Relaxed structures from a DFT study of Re at the Σ5 (210)[001] symmetric tilt grain boundary in bcc Mo

They can include metastable forms and reference structures, such as a clean host or a free molecule. Learned potentials proposed many of the starting structures, and made any amorphous part.

A slab (Mo145Re), relaxed in r2SCAN with the first 21 atoms held:
146
Lattice="12.6031 0 0 0 7.0453 0 0 0 38.36" pbc="T T F"
Mo 2.376 6.385 17.696
Mo 5.518 6.445 17.735
Mo 8.611 6.407 17.716
Mo 11.773 6.369 17.674
Mo 0.765 4.234 18.107
Mo 3.894 4.19 18.112
Mo 7.087 4.167 18.13
Mo 10.257 4.192 18.113
Mo 11.947 1.785 18.876
Mo 1.913 1.766 19.008
Mo 9.458 1.677 19.153
Mo 4.397 1.759 19.28
Mo 6.964 1.787 19.431
Mo 2.398 4.194 20.187
Mo 5.528 4.236 20.19
Mo 8.638 4.195 20.188
Mo 11.805 4.174 20.171
Mo 0.776 6.447 20.563
Mo 3.915 6.391 20.597
Mo 7.118 6.372 20.633
Mo 10.282 6.41 20.575
Mo 5.482 4.865 6.501
Mo 8.651 4.863 6.497
Mo 0.768 2.695 7.139
Mo 3.973 2.867 7.113
Mo 7.068 2.872 7.06
Mo 10.162 2.87 7.109
Mo 2.329 0.794 7.703
Mo 5.486 0.789 7.721
Mo 8.65 0.788 7.716
Mo 11.81 0.795 7.7
Mo 7.067 5.64 8.32
Mo 3.934 5.659 8.335
Mo 10.203 5.661 8.33
Mo 0.768 5.752 8.42
Mo 2.341 3.555 9.048
Mo 11.796 3.556 9.044
Mo 5.494 3.532 9.12
Mo 8.642 3.531 9.116
Mo 0.768 1.429 9.794
Mo 3.904 1.418 9.778
Mo 7.068 1.4 9.782
Mo 10.232 1.418 9.771
Mo 2.332 6.351 10.46
Mo 5.479 6.351 10.503
Mo 8.656 6.351 10.497
Mo 11.806 6.351 10.455
Mo 0.768 4.242 11.176
Mo 3.912 4.25 11.189
Mo 7.067 4.252 11.216
Mo 10.225 4.25 11.18
Mo 2.347 2.13 11.891
Mo 5.497 2.13 11.915
Mo 8.637 2.129 11.91
Mo 11.792 2.129 11.886
Mo 0.77 0.019 12.575
Mo 3.926 0.022 12.603
Mo 7.066 0.028 12.628
Mo 10.209 0.021 12.59
Mo 2.347 4.965 13.306
Mo 5.496 4.955 13.329
Mo 8.637 4.956 13.322
Mo 11.793 4.965 13.296
Mo 0.768 2.858 13.96
Mo 3.921 2.856 13.999
Mo 7.067 2.851 14.026
Mo 10.214 2.857 13.978
Mo 2.351 0.714 14.714
Mo 5.496 0.712 14.736
Mo 8.633 0.709 14.724
Mo 11.792 0.713 14.699
Mo 0.769 5.676 15.411
Mo 3.923 5.682 15.441
Mo 10.214 5.676 15.427
Mo 7.066 5.686 15.47
Mo 5.486 3.546 16.111
Mo 8.66 3.547 16.102
Mo 2.324 3.555 16.086
Mo 11.808 3.551 16.071
Mo 0.764 1.407 16.666
Mo 10.239 1.412 16.7
Mo 3.874 1.421 16.77
Mo 7.082 1.432 16.865
Mo 11.807 1.436 21.445
Mo 2.418 1.423 21.524
Mo 5.529 1.41 21.634
Mo 8.655 1.415 21.607
Mo 0.802 3.544 22.181
Mo 3.967 3.558 22.212
Mo 7.088 3.55 22.225
Mo 10.234 3.553 22.196
Mo 11.829 5.688 22.836
Mo 2.368 5.684 22.86
Mo 5.521 5.678 22.89
Mo 8.68 5.679 22.879
Mo 0.795 0.713 23.563
Mo 3.939 0.713 23.58
Mo 7.102 0.716 23.604
Mo 10.262 0.711 23.567
Mo 2.369 2.859 24.297
Mo 5.522 2.865 24.343
Mo 8.679 2.861 24.329
Mo 11.828 2.857 24.279
Mo 0.795 4.951 24.961
Mo 3.942 4.966 24.992
Mo 7.101 4.963 24.993
Mo 10.257 4.962 24.981
Mo 2.364 0.032 25.695
Mo 5.521 0.027 25.724
Mo 8.682 0.026 25.717
Mo 11.831 0.032 25.681
Mo 0.796 2.138 26.386
Mo 3.947 2.127 26.396
Mo 7.101 2.133 26.419
Mo 10.251 2.126 26.39
Mo 2.371 4.257 27.103
Mo 5.529 4.256 27.129
Mo 8.671 4.255 27.123
Mo 11.825 4.255 27.096
Mo 0.796 6.344 27.767
Mo 7.1 6.347 27.826
Mo 3.956 6.353 27.83
Mo 10.242 6.351 27.822
Mo 2.38 1.409 28.529
Mo 5.535 1.426 28.539
Mo 8.666 1.425 28.534
Mo 11.818 1.408 28.524
Mo 0.798 3.538 29.19
Mo 3.948 3.523 29.199
Mo 10.25 3.522 29.194
Mo 7.099 3.57 29.252
Mo 2.373 5.663 29.99
Mo 5.525 5.703 29.96
Mo 8.674 5.702 29.956
Mo 11.825 5.661 29.986
Re 0.797 0.795 30.494
Mo 3.942 0.807 30.604
Mo 7.099 0.762 30.576
Mo 10.256 0.806 30.599
Mo 5.453 2.88 31.191
Mo 8.747 2.879 31.189
Mo 2.325 2.883 31.284
Mo 11.871 2.881 31.281
Mo 3.923 4.888 31.805
Mo 10.275 4.888 31.801
Mo 0.795 4.82 31.852
